Relaxed crystal structures

Cs2MgF4 (Pnma), relaxed in r2SCAN:
{"group": "Pnma", "cell": {"a": 8.336, "b": 6.427, "c": 11.404}, "sites": [["Cs", "4c", 0.1534, 0.25, 0.0829], ["Cs", "4c", 0.9898, 0.25, 0.6977], ["Mg", "4c", 0.2245, 0.25, 0.4218], ["F", "4c", 0.0026, 0.25, 0.4186], ["F", "4c", 0.3112, 0.25, 0.5725], ["F", "8d", 0.3079, 0.0146, 0.3504]]}

CaMg2F6 (P-31m), relaxed in HSE06:
{"group": "P-31m", "cell": {"a": 5.188, "c": 4.878}, "sites": [["Ca", "1a", 0, 0, 0], ["Mg", "2d", "1/3", "2/3", 0.5], ["F", "6k", 0.3555, 0, 0.2811]]}

Li2Ca3Mg2F12 (I41/acd), relaxed in r2SCAN:
{"group": "I4_1/acd", "origin": 2, "cell": {"a": 12.337, "c": 12.24}, "sites": [["Ca", "16e", 0.1232, 0, 0.25], ["Ca", "8b", 0, 0.25, 0.125], ["Mg", "16c", 0, 0, 0], ["Li", "16e", 0.3741, 0, 0.25], ["F", "32g", 0.9686, 0.0523, 0.1493], ["F", "32g", 0.1507, 0.9702, 0.0587], ["F", "32g", 0.0639, 0.1446, 0.985]]}

Li2CaMgF6 (I41/acd), relaxed in r2SCAN:
{"group": "I4_1/acd", "origin": 2, "cell": {"a": 12.185, "c": 12.191}, "sites": [["Ca", "16e", 0.1197, 0, 0.25], ["Li", "8b", 0, 0.25, 0.125], ["Mg", "16c", 0, 0, 0], ["Li", "16e", 0.3729, 0, 0.25], ["Li", "8a", 0, 0.25, 0.375], ["F", "32g", 0.9689, 0.0495, 0.1486], ["F", "32g", 0.1506, 0.9737, 0.0578], ["F", "32g", 0.0576, 0.1512, 0.9762]]}

Li2CaMgF6 (Iba2), relaxed in r2SCAN:
{"group": "Iba2", "cell": {"a": 12.189, "b": 12.222, "c": 12.251}, "sites": [["Li", "4a", 0, 0, 0], ["Li", "4b", 0, 0.5, 0.2461], ["Li", "8c", 0.122, 0.2496, 0.1189], ["Li", "8c", 0.2287, 0.3538, 0.3405], ["Li", "8c", 0.2505, 0.1214, 0.3722], ["Ca", "4a", 0, 0, 0.2536], ["Ca", "4b", 0, 0.5, 0.4935], ["Ca", "8c", 0.1306, 0.2505, 0.6195], ["Mg", "8c", 0.0009, 0.2505, 0.8702], ["Mg", "8c", 0.2509, -0.0004, 0.1232], ["F", "8c", 0.0257, 0.1945, 0.2197], ["F", "8c", 0.0237, 0.3066, 0.0209], ["F", "8c", 0.0412, 0.1024, 0.9031], ["F", "8c", 0.0538, 0.3995, 0.3411], ["F", "8c", 0.098, 0.4417, 0.6498], ["F", "8c", 0.1007, 0.059, 0.5963], ["F", "8c", 0.1515, 0.2754, 0.8119], ["F", "8c", 0.1534, 0.2289, 0.4237], ["F", "8c", 0.1875, 0.4647, 0.9788], ["F", "8c", 0.1934, 0.0217, 0.2735], ["F", "8c", 0.217, 0.3499, 0.1778], ["F", "8c", 0.2197, 0.1482, 0.078]]}

K2Mg2Be3F12 (P213), relaxed in r2SCAN:
{"group": "P2_13", "cell": {"a": 9.845}, "sites": [["K", "4a", 0.0643, 0.0643, 0.0643], ["K", "4a", 0.2958, 0.2958, 0.2958], ["Mg", "4a", 0.5848, 0.5848, 0.5848], ["Mg", "4a", 0.8529, 0.8529, 0.8529], ["Be", "12b", 0.6268, 0.4589, 0.2719], ["F", "12b", 0.6526, 0.4976, 0.4203], ["F", "12b", 0.7601, 0.4819, 0.1919], ["F", "12b", 0.5764, 0.3108, 0.2612], ["F", "12b", 0.5217, 0.5534, 0.2011]]}

CaMg2F6 (Pbcn), relaxed in r2SCAN:
{"group": "Pbcn", "cell": {"a": 14.61, "b": 5.507, "c": 5.24}, "sites": [["Ca", "4c", 0, 0.2192, 0.75], ["Mg", "8d", 0.1719, 0.3397, 0.3203], ["F", "8d", 0.0866, 0.0903, 0.4206], ["F", "8d", 0.0922, 0.4346, 1.0276], ["F", "8d", 0.261, 0.1272, 0.1576]]}

CaMg2F6 (Pnma), relaxed in r2SCAN:
{"group": "Pnma", "cell": {"a": 10.954, "b": 7.404, "c": 5.218}, "sites": [["Ca", "4c", 0.0498, 0.25, 0.5436], ["Mg", "8d", 0.1408, 0.9947, 0.0562], ["F", "8d", 0.9752, 0.0436, 0.2386], ["F", "8d", 0.2071, 0.065, 0.3903], ["F", "4c", 0.142, 0.25, 0.94], ["F", "4c", 0.114, 0.75, 0.1822]]}

CaMg2F6 (Pnma), relaxed in HSE06:
{"group": "Pnma", "cell": {"a": 11.039, "b": 7.446, "c": 5.252}, "sites": [["Ca", "4c", 0.05, 0.25, 0.5436], ["Mg", "8d", 0.141, 0.9943, 0.0552], ["F", "8d", 0.9757, 0.0434, 0.2385], ["F", "8d", 0.2075, 0.0648, 0.3885], ["F", "4c", 0.1415, 0.25, 0.9387], ["F", "4c", 0.1135, 0.75, 0.1814]]}
